Relaxed structures: CoAl(110) on TaN-ended TaN(10−11) (tungsten carbide structure)

The metal film is strained to fit the substrate, and the learned potential PET-MAD placed it. DFT then relaxed the substrate's upper half and the film's two nearest planes, with the rest of the film rigid.

The substrate's slab alone (20 N and 20 Ta atoms), relaxed in r2SCAN+rVV10:
40
Lattice="5.153 -2.7372 0 6.1273 5.4745 0 0 0 26.8665" pbc="T T F"
Ta 2.231 0.85 5.5
Ta 6.339 0.85 5.5
Ta 5.294 3.588 5.5
Ta 9.403 3.588 5.5
N 0.232 0.087 5.837
N 4.34 0.087 5.837
N 3.295 2.825 5.837
N 7.404 2.825 5.837
Ta 5.299 -1.114 7.373
Ta 4.254 1.623 7.373
Ta 8.363 1.623 7.373
Ta 7.318 4.36 7.373
N 2.211 0.843 7.665
N 6.319 0.843 7.665
N 5.274 3.58 7.665
N 9.383 3.58 7.665
Ta 3.204 -0.345 9.279
Ta 7.313 -0.345 9.279
Ta 6.268 2.392 9.279
Ta 10.377 2.392 9.279
N 5.259 -1.129 9.597
N 4.214 1.608 9.597
N 8.322 1.608 9.597
N 7.278 4.346 9.597
Ta 1.105 0.423 11.195
Ta 5.213 0.423 11.195
Ta 4.169 3.16 11.195
Ta 8.277 3.161 11.195
N 3.166 -0.358 11.507
N 7.274 -0.358 11.507
N 6.229 2.38 11.507
N 10.338 2.38 11.507
Ta 4.241 -1.514 13.068
Ta 3.196 1.223 13.068
Ta 7.305 1.223 13.068
Ta 6.26 3.961 13.068
N 0.96 0.37 13.332
N 5.068 0.37 13.332
N 4.024 3.107 13.332
N 8.132 3.107 13.332

The strained film alone (16 Al and 16 Co atoms), relaxed in r2SCAN+rVV10:
32
Lattice="5.153 -2.7372 0 6.1273 5.4745 0 0 0 26.8665" pbc="T T F"
Al 6.535 0 15.555
Al 3.958 1.369 15.555
Al 8.31 3.422 15.555
Al 5.734 4.79 15.555
Co 4.359 -1.028 15.708
Co 1.783 0.341 15.708
Co 8.711 1.025 15.708
Co 6.135 2.394 15.708
Al 5.645 -1.714 17.601
Al 3.068 -0.345 17.601
Co 5.245 0.681 17.645
Al 7.42 1.708 17.601
Co 2.668 2.05 17.645
Co 9.597 2.734 17.645
Al 4.843 3.076 17.601
Co 7.02 4.103 17.645
Co 4.358 -1.03 19.588
Al 6.534 -0.003 19.588
Co 1.781 0.339 19.588
Co 8.71 1.023 19.588
Al 3.957 1.365 19.588
Co 6.133 2.392 19.588
Al 8.309 3.418 19.588
Al 5.732 4.787 19.588
Al 5.646 -1.714 21.581
Al 3.069 -0.346 21.581
Co 5.245 0.681 21.581
Al 7.421 1.707 21.581
Co 2.669 2.05 21.581
Co 9.597 2.734 21.581
Al 4.845 3.076 21.581
Co 7.021 4.102 21.581
